Relaxed structures: Au(111) on TaN-ended Ta2N(11−21) (ε-Fe2N structure)

The metal film is strained to fit the substrate, and the learned potential PET-MAD placed it. DFT then relaxed the substrate's upper half and the film's two nearest planes, with the rest of the film rigid.

The substrate's slab alone (24 N and 48 Ta atoms), relaxed in r2SCAN+rVV10:
72
Lattice="7.2167 0 0 -2.8489 14.1494 0 0 0 28.9475" pbc="T T F"
N 6.233 2.823 5.509
N 2.696 5.732 5.5
N 4.808 9.898 5.509
N 1.272 12.807 5.5
N 2.428 1.993 6.25
N -0.888 6.657 6.272
Ta 1.23 6.898 6.319
N 1.003 9.068 6.25
N -2.313 13.731 6.272
Ta -0.195 13.973 6.319
Ta 4.594 2.221 6.433
Ta -0.627 4.531 6.443
Ta 3.169 9.295 6.433
Ta -2.051 11.605 6.443
Ta 0.334 1.699 6.528
Ta -1.09 8.774 6.528
Ta 2.252 4.109 6.603
Ta 4.216 6.408 6.634
Ta 0.828 11.184 6.603
Ta 2.791 13.482 6.634
N 4.171 0.513 7.636
N 2.747 7.588 7.636
Ta 4.566 4.19 8.512
Ta 3.141 11.264 8.512
Ta 2.63 1.798 8.577
Ta -0.744 6.535 8.568
Ta 1.205 8.873 8.577
Ta -2.169 13.609 8.568
N 2.437 3.913 8.749
N 1.012 10.988 8.749
Ta 5.608 1.317 8.951
Ta 0.323 3.675 8.95
Ta 2.253 6.033 8.95
Ta 4.183 8.392 8.951
Ta -1.102 10.75 8.95
Ta 0.828 13.107 8.95
N 2.186 0.202 9.929
N 6.064 4.921 9.909
N 0.762 7.277 9.929
N 4.639 11.996 9.909
Ta 0.672 1.397 10.906
Ta 2.636 3.751 10.883
Ta 4.545 6.093 10.89
Ta -0.752 8.472 10.906
Ta 1.211 10.826 10.883
Ta 3.121 13.168 10.89
N 5.786 1.165 11.14
N 4.362 8.239 11.14
Ta 5.628 3.311 11.245
Ta 4.204 10.386 11.245
Ta 3.678 0.937 11.301
Ta 0.318 5.659 11.281
Ta 2.253 8.011 11.301
Ta -1.107 12.733 11.281
N 2.136 2.181 12.268
N 0.711 9.256 12.268
Ta 6.002 1.037 13.228
Ta 0.628 3.438 13.153
Ta 2.575 5.771 13.171
Ta 4.577 8.111 13.228
Ta -0.796 10.513 13.153
Ta 1.151 12.846 13.171
Ta 1.605 0.533 13.449
Ta 3.693 3.016 13.411
Ta 5.526 5.312 13.439
Ta 0.181 7.608 13.449
Ta 2.268 10.091 13.411
Ta 4.101 12.387 13.439
N 5.766 3.152 13.602
N 0.449 5.518 13.586
N 4.342 10.226 13.602
N -0.975 12.593 13.586

The strained film alone (60 Au atoms), relaxed in r2SCAN+rVV10:
60
Lattice="7.2167 0 0 -2.8489 14.1494 0 0 0 28.9475" pbc="T T F"
Au 3.205 0.358 15.513
Au 0.61 1.301 15.513
Au 5.231 2.245 15.513
Au 2.636 3.188 15.513
Au 0.04 4.131 15.513
Au 4.661 5.075 15.513
Au 2.066 6.018 15.513
Au -0.53 6.961 15.513
Au 4.091 7.904 15.513
Au 1.496 8.848 15.513
Au -1.099 9.791 15.513
Au 3.522 10.734 15.513
Au 0.926 11.678 15.513
Au -1.669 12.621 15.513
Au 2.952 13.564 15.513
Au 1.652 0.043 18.04
Au 6.273 0.986 18.04
Au 3.678 1.93 18.04
Au 1.082 2.873 18.04
Au 5.704 3.816 18.04
Au 3.108 4.759 18.04
Au 0.513 5.703 18.04
Au 5.134 6.646 18.04
Au 2.538 7.589 18.04
Au -0.057 8.533 18.04
Au 4.564 9.476 18.04
Au 1.969 10.419 18.04
Au -0.627 11.363 18.04
Au 3.994 12.306 18.04
Au 1.399 13.249 18.04
Au 4.705 0.668 20.497
Au 2.11 1.611 20.497
Au -0.486 2.554 20.497
Au 4.135 3.498 20.497
Au 1.54 4.441 20.497
Au -1.056 5.384 20.497
Au 3.566 6.328 20.497
Au 0.97 7.271 20.497
Au -1.625 8.214 20.497
Au 2.996 9.157 20.497
Au 0.4 10.101 20.497
Au -2.195 11.044 20.497
Au 2.426 11.987 20.497
Au -0.169 12.931 20.497
Au -2.765 13.874 20.497
Au 3.165 0.353 22.865
Au 0.569 1.297 22.865
Au 5.191 2.24 22.865
Au 2.595 3.183 22.865
Au 0 4.126 22.865
Au 4.621 5.07 22.865
Au 2.025 6.013 22.865
Au -0.57 6.956 22.865
Au 4.051 7.9 22.865
Au 1.455 8.843 22.865
Au -1.14 9.786 22.865
Au 3.481 10.729 22.865
Au 0.886 11.673 22.865
Au -1.71 12.616 22.865
Au 2.911 13.559 22.865
